Relaxed structures from a DFT study of Cu on Ir's site at the top of the slip by 1/6[11-2] on (111) in Ir (Fm-3m)

They can include metastable forms and reference structures, such as a clean host or a free molecule. Learned potentials proposed many of the starting structures, and made any amorphous part.

A guest at one site (CuIr119), relaxed in r2SCAN with the slip held:
120
Lattice="8.1569 -4.7094 0 0 9.4187 0 -0.571 1.2401 22.2693" pbc="T T T"
Ir 5.439 -1.57 1.077
Ir 1.36 0.785 1.075
Ir 4.078 0.786 1.075
Ir 6.797 0.785 1.078
Ir -0.001 3.14 1.077
Ir 2.719 3.139 1.077
Ir 5.438 3.14 1.077
Ir 1.359 5.495 1.077
Ir 4.078 5.494 1.077
Ir 6.798 5.494 1.077
Ir -0.001 7.849 1.076
Ir 2.719 7.849 1.078
Ir 4.078 -0.786 3.295
Ir 6.793 -0.782 3.308
Ir 0 1.571 3.294
Ir 2.719 1.57 3.301
Ir 5.437 1.571 3.294
Ir 1.359 3.925 3.295
Ir 4.079 3.924 3.295
Ir 6.802 3.927 3.307
Ir -0.001 6.279 3.296
Ir 2.719 6.275 3.308
Ir 5.438 6.278 3.295
Ir 1.36 8.633 3.294
Ir 6.799 -2.359 5.521
Ir 2.72 0.001 5.52
Ir 5.438 0.003 5.522
Ir 1.36 2.356 5.521
Ir 4.079 2.355 5.521
Ir 6.795 2.351 5.522
Ir 0.004 4.71 5.521
Ir 2.721 4.707 5.522
Ir 5.435 4.71 5.523
Ir 1.357 7.067 5.521
Ir 4.08 7.067 5.52
Ir -0.002 9.417 5.515
Ir 5.44 -1.567 7.736
Ir 1.359 0.785 7.718
Ir 4.071 0.788 7.744
Ir 6.796 0.783 7.74
Ir 0.011 3.136 7.744
Ir 2.717 3.133 7.743
Ir 5.424 3.132 7.75
Ir 1.364 5.496 7.737
Ir 4.078 5.494 7.74
Ir 6.803 5.49 7.74
Ir 0 7.855 7.741
Ir 2.72 7.86 7.745
Ir 4.076 -0.806 9.931
Ir 6.792 -0.787 9.938
Ir 0.019 1.572 9.933
Ir 1.34 3.932 9.931
Ir 4.068 3.914 9.95
Ir 6.796 3.924 9.944
Ir 0 6.282 9.939
Ir 2.715 6.275 9.937
Ir 5.442 6.28 9.939
Ir 1.373 8.65 9.935
Cu 2.739 1.583 9.963
Ir 5.425 1.565 9.95
Ir 0.798 0.461 12.239
Ir 4.865 -1.899 12.258
Ir 7.587 -1.898 12.253
Ir 3.513 0.452 12.256
Ir 6.224 0.455 12.26
Ir 2.15 2.817 12.256
Ir 4.856 2.803 12.254
Ir 7.582 2.812 12.26
Ir 0.788 5.162 12.26
Ir 3.507 5.164 12.258
Ir 6.226 5.16 12.262
Ir 2.149 7.52 12.254
Ir 2.148 1.24 14.448
Ir 7.587 -3.469 14.459
Ir 3.507 -1.111 14.46
Ir 6.226 -1.117 14.463
Ir 4.868 1.241 14.466
Ir 7.583 1.24 14.464
Ir 0.792 3.593 14.462
Ir 3.507 3.593 14.466
Ir 6.227 3.595 14.463
Ir 4.866 5.948 14.464
Ir 2.147 5.951 14.462
Ir 0.789 8.306 14.459
Ir 6.226 -2.685 16.681
Ir 2.147 -0.328 16.68
Ir 4.867 -0.33 16.681
Ir 7.589 -0.333 16.673
Ir 0.789 2.024 16.681
Ir 3.506 2.024 16.68
Ir 6.225 2.025 16.682
Ir 2.148 4.379 16.683
Ir 4.867 4.38 16.68
Ir 7.586 4.38 16.68
Ir 0.788 6.735 16.68
Ir 3.506 6.739 16.674
Ir 4.867 -1.9 18.902
Ir 7.586 -1.899 18.901
Ir 0.789 0.455 18.903
Ir 3.508 0.455 18.903
Ir 6.226 0.455 18.906
Ir 2.149 2.81 18.905
Ir 4.867 2.81 18.9
Ir 7.586 2.81 18.902
Ir 0.788 5.165 18.901
Ir 3.508 5.164 18.904
Ir 6.225 5.165 18.905
Ir 2.148 7.52 18.904
Ir 7.586 -3.469 21.124
Ir 3.509 -1.115 21.125
Ir 6.227 -1.115 21.124
Ir 2.148 1.24 21.123
Ir 4.866 1.24 21.127
Ir 7.586 1.241 21.125
Ir 0.789 3.596 21.122
Ir 3.507 3.594 21.123
Ir 6.225 3.594 21.125
Ir 2.147 5.95 21.124
Ir 4.867 5.95 21.126
Ir 0.789 8.304 21.125

A guest at one site (CuIr119), relaxed in r2SCAN with the slip held:
120
Lattice="8.1569 -4.7094 0 0 9.4187 0 -0.571 1.2401 22.2693" pbc="T T T"
Ir 5.432 -1.567 1.087
Ir 1.359 0.785 1.08
Ir 4.08 0.786 1.074
Ir 6.798 0.785 1.078
Ir 0 3.14 1.074
Ir 2.72 3.14 1.075
Ir 5.443 3.142 1.089
Ir 1.359 5.489 1.087
Ir 4.079 5.495 1.077
Ir 6.796 5.495 1.074
Ir 0 7.848 1.074
Ir 2.719 7.847 1.075
Ir 4.076 -0.783 3.301
Ir 6.801 -0.785 3.299
Ir 0.001 1.57 3.296
Ir 2.717 1.568 3.298
Ir 5.435 1.567 3.299
Ir 1.36 3.921 3.301
Ir 4.074 3.924 3.301
Ir 6.8 3.926 3.301
Ir -0.001 6.283 3.298
Ir 2.72 6.282 3.299
Ir 5.441 6.276 3.298
Ir 1.36 8.636 3.296
Ir 6.806 -2.359 5.527
Ir 2.718 0.001 5.518
Ir 5.436 -0.005 5.522
Ir 4.07 2.35 5.529
Ir 1.36 2.355 5.517
Ir 6.796 2.356 5.523
Ir 0.004 4.712 5.521
Ir 2.715 4.711 5.523
Ir 5.439 4.707 5.522
Ir 1.36 7.073 5.527
Ir 4.082 7.067 5.521
Ir -0.003 9.416 5.513
Ir 5.44 -1.57 7.739
Cu 1.343 0.776 7.714
Ir 4.07 0.787 7.737
Ir 6.798 0.785 7.734
Ir 0.011 3.132 7.735
Ir 2.716 3.13 7.737
Ir 5.44 3.141 7.737
Ir 1.361 5.496 7.738
Ir 4.079 5.495 7.733
Ir 6.804 5.496 7.734
Ir 0.006 7.854 7.735
Ir 2.718 7.862 7.736
Ir 4.069 -0.778 9.93
Ir 6.794 -0.79 9.935
Ir 0.014 1.567 9.93
Ir 2.703 1.561 9.932
Ir 5.438 1.577 9.939
Ir 1.361 3.913 9.93
Ir 4.085 3.922 9.94
Ir 6.807 3.93 9.927
Ir -0.001 6.276 9.938
Ir 2.713 6.278 9.935
Ir 5.436 6.28 9.937
Ir 1.366 8.647 9.93
Ir 4.866 -1.898 12.258
Ir 7.586 -1.907 12.251
Ir 0.795 0.46 12.25
Ir 3.51 0.453 12.262
Ir 6.225 0.458 12.259
Ir 2.147 2.812 12.263
Ir 4.863 2.808 12.262
Ir 7.586 2.81 12.257
Ir 0.789 5.164 12.259
Ir 3.509 5.161 12.26
Ir 6.227 5.165 12.256
Ir 2.141 7.523 12.25
Ir 7.585 -3.47 14.464
Ir 3.506 -1.115 14.462
Ir 6.228 -1.115 14.46
Ir 2.148 1.24 14.465
Ir 4.867 1.24 14.466
Ir 7.586 1.24 14.463
Ir 0.787 3.593 14.461
Ir 3.508 3.596 14.466
Ir 6.228 3.596 14.466
Ir 4.867 5.949 14.463
Ir 2.149 5.952 14.46
Ir 0.787 8.303 14.463
Ir 6.226 -2.684 16.68
Ir 2.149 -0.33 16.682
Ir 4.866 -0.33 16.684
Ir 7.587 -0.33 16.679
Ir 0.789 2.024 16.684
Ir 3.509 2.026 16.68
Ir 6.227 2.024 16.682
Ir 2.147 4.379 16.681
Ir 4.866 4.381 16.684
Ir 7.585 4.379 16.681
Ir 0.788 6.735 16.683
Ir 3.507 6.735 16.679
Ir 4.867 -1.9 18.905
Ir 7.587 -1.899 18.902
Ir 0.788 0.455 18.903
Ir 3.508 0.455 18.907
Ir 6.226 0.456 18.907
Ir 2.147 2.81 18.902
Ir 4.867 2.81 18.906
Ir 7.586 2.809 18.906
Ir 0.788 5.165 18.905
Ir 3.507 5.165 18.906
Ir 6.226 5.165 18.905
Ir 2.149 7.519 18.905
Ir 7.586 -3.469 21.126
Ir 3.508 -1.115 21.127
Ir 6.227 -1.115 21.125
Ir 2.148 1.241 21.125
Ir 4.867 1.24 21.128
Ir 7.586 1.241 21.127
Ir 0.788 3.594 21.126
Ir 3.507 3.595 21.125
Ir 6.226 3.595 21.126
Ir 2.148 5.949 21.127
Ir 4.867 5.949 21.127
Ir 0.788 8.304 21.125

A guest at one site (CuIr119), relaxed in r2SCAN with the slip held:
120
Lattice="8.1569 -4.7094 0 0 9.4187 0 -0.571 1.2401 22.2693" pbc="T T T"
Ir 5.44 -1.573 1.079
Ir 1.36 0.787 1.076
Ir 4.076 0.786 1.08
Ir 6.802 0.784 1.079
Ir 0.001 3.139 1.076
Ir 2.718 3.139 1.078
Ir 5.435 3.136 1.078
Ir 1.36 5.491 1.08
Ir 4.074 5.493 1.079
Ir 6.8 5.496 1.082
Ir -0.002 7.853 1.079
Ir 2.721 7.853 1.079
Ir 4.081 -0.782 3.3
Ir 6.807 -0.79 3.305
Ir 0.003 1.571 3.296
Ir 2.717 1.571 3.295
Ir 5.436 1.565 3.299
Ir 1.36 3.925 3.294
Ir 4.07 3.919 3.306
Ir 6.794 3.928 3.299
Ir 0.003 6.281 3.3
Ir 2.715 6.28 3.299
Ir 5.439 6.274 3.299
Ir 1.359 8.643 3.306
Ir 6.805 -2.355 5.517
Ir 2.716 0.005 5.516
Ir 5.439 0 5.518
Cu 1.358 2.354 5.515
Ir 4.07 2.354 5.516
Ir 6.797 2.356 5.518
Ir 0.002 4.704 5.515
Ir 2.714 4.702 5.515
Ir 5.437 4.709 5.517
Ir 1.36 7.065 5.518
Ir 4.08 7.064 5.518
Ir 0.004 9.426 5.517
Ir 5.441 -1.565 7.731
Ir 1.358 0.789 7.732
Ir 4.069 0.788 7.723
Ir 6.794 0.782 7.73
Ir 0.004 3.136 7.732
Ir 2.718 3.14 7.732
Ir 5.435 3.144 7.73
Ir 1.358 5.485 7.723
Ir 4.08 5.49 7.73
Ir 6.806 5.499 7.724
Ir 0.005 7.849 7.731
Ir 2.716 7.847 7.73
Ir 4.076 -0.785 9.935
Ir 6.808 -0.783 9.932
Ir -0.003 1.568 9.939
Ir 2.718 1.569 9.94
Ir 5.436 1.573 9.934
Ir 1.357 3.922 9.94
Ir 4.067 3.919 9.93
Ir 6.798 3.925 9.936
Ir -0.001 6.277 9.936
Ir 2.721 6.276 9.933
Ir 5.439 6.279 9.937
Ir 1.367 8.643 9.932
Ir 6.227 0.45 12.249
Ir 2.144 7.523 12.25
Ir 4.868 -1.901 12.26
Ir 7.585 -1.899 12.264
Ir 0.789 0.454 12.263
Ir 3.508 0.456 12.262
Ir 2.146 2.81 12.261
Ir 4.869 2.811 12.258
Ir 7.585 2.811 12.26
Ir 0.79 5.164 12.262
Ir 3.508 5.165 12.258
Ir 6.228 5.166 12.259
Ir 7.585 -3.47 14.465
Ir 3.507 -1.115 14.462
Ir 6.226 -1.114 14.465
Ir 2.149 1.24 14.466
Ir 4.867 1.241 14.466
Ir 7.585 1.24 14.462
Ir 0.79 3.596 14.469
Ir 3.509 3.595 14.463
Ir 6.226 3.595 14.465
Ir 2.149 5.949 14.464
Ir 4.865 5.949 14.467
Ir 0.789 8.304 14.467
Ir 6.226 -2.683 16.684
Ir 2.149 -0.33 16.684
Ir 4.867 -0.33 16.684
Ir 7.587 -0.33 16.68
Ir 0.788 2.024 16.682
Ir 3.507 2.026 16.685
Ir 6.227 2.025 16.684
Ir 2.147 4.38 16.682
Ir 4.867 4.379 16.684
Ir 7.586 4.379 16.684
Ir 0.788 6.734 16.683
Ir 3.507 6.735 16.684
Ir 4.867 -1.9 18.907
Ir 7.586 -1.899 18.906
Ir 0.789 0.455 18.905
Ir 3.508 0.455 18.908
Ir 6.226 0.455 18.904
Ir 2.148 2.81 18.904
Ir 4.867 2.81 18.908
Ir 7.586 2.81 18.907
Ir 0.788 5.164 18.907
Ir 3.507 5.165 18.906
Ir 6.226 5.164 18.906
Ir 2.148 7.519 18.906
Ir 7.586 -3.47 21.123
Ir 3.507 -1.115 21.126
Ir 6.226 -1.114 21.124
Ir 2.148 1.239 21.123
Ir 4.862 1.243 21.136
Ir 7.585 1.24 21.123
Ir 0.788 3.595 21.128
Ir 3.508 3.596 21.124
Ir 6.226 3.594 21.127
Ir 2.148 5.95 21.124
Ir 4.872 5.952 21.136
Ir 0.789 8.299 21.136

A guest at one site (CuIr119), relaxed in r2SCAN with the slip held:
120
Lattice="8.1569 -4.7094 0 0 9.4187 0 -0.571 1.2401 22.2693" pbc="T T T"
Ir 5.442 -1.566 1.078
Ir 1.362 0.785 1.077
Ir 4.075 0.787 1.076
Ir 6.796 0.78 1.079
Ir 0.01 3.134 1.086
Ir 2.72 3.138 1.077
Ir 5.429 3.134 1.086
Ir 1.364 5.496 1.079
Ir 4.074 5.495 1.079
Ir 6.798 5.49 1.079
Ir -0.003 7.852 1.079
Ir 2.719 7.859 1.086
Ir 4.075 -0.779 3.295
Ir 6.797 -0.785 3.295
Ir 0.006 1.57 3.295
Cu 2.72 1.571 3.297
Ir 5.432 1.57 3.295
Ir 1.362 3.918 3.295
Ir 4.075 3.918 3.295
Ir 6.798 3.925 3.295
Ir -0.001 6.279 3.295
Ir 2.719 6.279 3.295
Ir 5.438 6.279 3.295
Ir 1.363 8.64 3.296
Ir 6.8 -2.35 5.513
Ir 2.719 -0.001 5.517
Ir 5.428 0.005 5.508
Ir 1.361 2.354 5.517
Ir 4.076 2.353 5.516
Ir 6.797 2.359 5.513
Ir -0.003 4.706 5.513
Ir 2.719 4.699 5.506
Ir 5.441 4.707 5.514
Ir 1.364 7.064 5.513
Ir 4.075 7.062 5.513
Ir 0.009 9.424 5.507
Ir 5.433 -1.57 7.729
Ir 1.362 0.786 7.732
Ir 4.077 0.785 7.731
Ir 6.794 0.789 7.731
Ir 0.001 3.138 7.729
Ir 2.718 3.137 7.731
Ir 5.438 3.139 7.728
Ir 1.358 5.49 7.729
Ir 4.079 5.489 7.73
Ir 6.8 5.498 7.731
Ir 0.005 7.849 7.73
Ir 2.718 7.851 7.73
Ir 4.08 -0.785 9.939
Ir 6.8 -0.789 9.926
Ir 0 1.569 9.939
Ir 2.719 1.57 9.934
Ir 5.437 1.57 9.939
Ir 1.361 3.926 9.938
Ir 4.078 3.923 9.939
Ir 6.795 3.924 9.926
Ir 0.001 6.278 9.937
Ir 2.717 6.283 9.926
Ir 5.437 6.28 9.937
Ir 1.359 8.634 9.939
Ir 4.867 -1.9 12.26
Ir 7.586 -1.899 12.259
Ir 0.788 0.455 12.261
Ir 3.508 0.455 12.261
Ir 6.227 0.456 12.262
Ir 2.148 2.809 12.263
Ir 4.868 2.81 12.259
Ir 7.585 2.81 12.258
Ir 0.787 5.166 12.26
Ir 3.509 5.165 12.26
Ir 6.225 5.164 12.26
Ir 2.147 7.52 12.262
Ir 7.585 -3.469 14.467
Ir 3.507 -1.115 14.468
Ir 6.227 -1.115 14.466
Ir 2.148 1.241 14.465
Ir 4.866 1.24 14.468
Ir 7.586 1.241 14.469
Ir 0.79 3.595 14.464
Ir 3.506 3.595 14.464
Ir 6.227 3.594 14.467
Ir 2.148 5.949 14.466
Ir 4.868 5.95 14.469
Ir 0.788 8.304 14.467
Ir 6.227 -2.685 16.686
Ir 2.148 -0.33 16.684
Ir 4.867 -0.329 16.686
Ir 7.586 -0.33 16.683
Ir 0.789 2.025 16.684
Ir 3.507 2.025 16.683
Ir 6.226 2.025 16.686
Ir 2.148 4.38 16.684
Ir 4.867 4.38 16.684
Ir 7.586 4.38 16.685
Ir 0.789 6.735 16.686
Ir 3.507 6.734 16.685
Ir 4.867 -1.9 18.906
Ir 7.586 -1.899 18.904
Ir 0.788 0.454 18.904
Ir 3.507 0.454 18.904
Ir 6.222 0.458 18.917
Ir 2.148 2.81 18.909
Ir 4.868 2.811 18.904
Ir 7.586 2.81 18.907
Ir 0.788 5.164 18.904
Ir 3.508 5.165 18.904
Ir 6.231 5.167 18.916
Ir 2.148 7.514 18.917
Ir 7.588 -3.468 21.129
Ir 3.509 -1.11 21.128
Ir 6.229 -1.119 21.128
Ir 2.148 1.242 21.126
Ir 4.864 1.242 21.129
Ir 7.59 1.24 21.128
Ir 0.789 3.595 21.127
Ir 3.506 3.594 21.127
Ir 6.223 3.591 21.128
Ir 2.148 5.946 21.129
Ir 4.863 5.949 21.128
Ir 0.787 8.309 21.129

A guest at one site (CuIr119), relaxed in r2SCAN with the slip held:
120
Lattice="8.1569 -4.7094 0 0 9.4187 0 -0.571 1.2401 22.2693" pbc="T T T"
Ir 5.438 -1.57 1.076
Cu 1.36 0.785 1.075
Ir 4.071 0.785 1.075
Ir 6.797 0.784 1.075
Ir 0.003 3.134 1.076
Ir 2.715 3.132 1.075
Ir 5.438 3.14 1.076
Ir 1.36 5.494 1.075
Ir 4.078 5.494 1.075
Ir 6.804 5.494 1.076
Ir 0.004 7.857 1.076
Ir 2.716 7.855 1.077
Ir 4.068 -0.78 3.285
Ir 6.794 -0.788 3.291
Ir 0.002 1.568 3.295
Ir 2.718 1.57 3.295
Ir 5.437 1.574 3.292
Ir 1.359 3.914 3.285
Ir 4.081 3.922 3.292
Ir 6.807 3.929 3.285
Ir 0.004 6.278 3.291
Ir 2.715 6.277 3.291
Ir 5.439 6.284 3.291
Ir 1.359 8.636 3.294
Ir 6.799 -2.357 5.512
Ir 2.718 0 5.515
Ir 5.436 0.003 5.514
Ir 1.36 2.353 5.515
Ir 4.076 2.353 5.512
Ir 6.801 2.355 5.514
Ir -0.001 4.705 5.513
Ir 2.72 4.706 5.514
Ir 5.441 4.713 5.514
Ir 1.359 7.067 5.512
Ir 4.074 7.065 5.513
Ir 0.001 9.42 5.515
Ir 5.443 -1.572 7.723
Ir 1.359 0.785 7.729
Ir 4.08 0.784 7.735
Ir 6.797 0.785 7.732
Ir 0 3.14 7.733
Ir 2.719 3.141 7.735
Ir 5.432 3.136 7.722
Ir 1.36 5.5 7.723
Ir 4.078 5.494 7.731
Ir 6.797 5.494 7.735
Ir -0.001 7.848 7.734
Ir 2.719 7.849 7.735
Ir 4.077 -0.786 9.94
Ir 6.797 -0.785 9.935
Ir 0.002 1.57 9.938
Ir 2.719 1.569 9.936
Ir 5.438 1.571 9.937
Ir 1.358 3.924 9.937
Ir 4.079 3.925 9.938
Ir 6.798 3.925 9.937
Ir 0.001 6.279 9.937
Ir 2.719 6.279 9.936
Ir 5.438 6.279 9.936
Ir 1.359 8.635 9.936
Ir 4.867 -1.9 12.261
Ir 7.586 -1.901 12.259
Ir 0.787 0.455 12.26
Ir 3.507 0.456 12.265
Ir 6.227 0.456 12.262
Ir 2.15 2.81 12.261
Ir 4.866 2.809 12.262
Ir 7.586 2.81 12.263
Ir 0.788 5.164 12.262
Ir 3.507 5.165 12.262
Ir 6.226 5.165 12.262
Ir 2.149 7.52 12.262
Ir 7.585 -3.469 14.467
Ir 3.508 -1.115 14.469
Ir 6.225 -1.114 14.467
Ir 2.148 1.241 14.467
Ir 4.867 1.24 14.469
Ir 7.586 1.24 14.469
Ir 0.789 3.594 14.467
Ir 3.509 3.596 14.469
Ir 6.226 3.595 14.468
Ir 2.148 5.95 14.468
Ir 4.867 5.949 14.469
Ir 0.789 8.303 14.467
Ir 6.226 -2.684 16.682
Ir 2.147 -0.331 16.682
Ir 4.863 -0.327 16.695
Ir 7.585 -0.33 16.681
Ir 0.788 2.025 16.687
Ir 3.508 2.026 16.682
Ir 6.226 2.025 16.685
Ir 2.149 4.38 16.683
Ir 4.871 4.383 16.695
Ir 7.586 4.379 16.682
Ir 0.789 6.73 16.695
Ir 3.507 6.734 16.684
Ir 4.87 -1.903 18.909
Ir 7.587 -1.9 18.906
Ir 0.789 0.457 18.906
Ir 3.505 0.457 18.909
Ir 6.231 0.455 18.909
Ir 2.147 2.809 18.907
Ir 4.864 2.807 18.908
Ir 7.584 2.814 18.909
Ir 0.788 5.161 18.91
Ir 3.503 5.164 18.909
Ir 6.229 5.166 18.909
Ir 2.15 7.524 18.909
Ir 7.587 -3.469 21.125
Ir 3.51 -1.112 21.128
Ir 6.237 -1.12 21.135
Ir 2.146 1.243 21.126
Ir 4.866 1.236 21.128
Ir 7.589 1.242 21.129
Ir 0.789 3.592 21.126
Ir 3.498 3.59 21.135
Ir 6.224 3.598 21.128
Ir 4.868 5.945 21.128
Ir 2.145 5.95 21.128
Ir 0.788 8.315 21.135
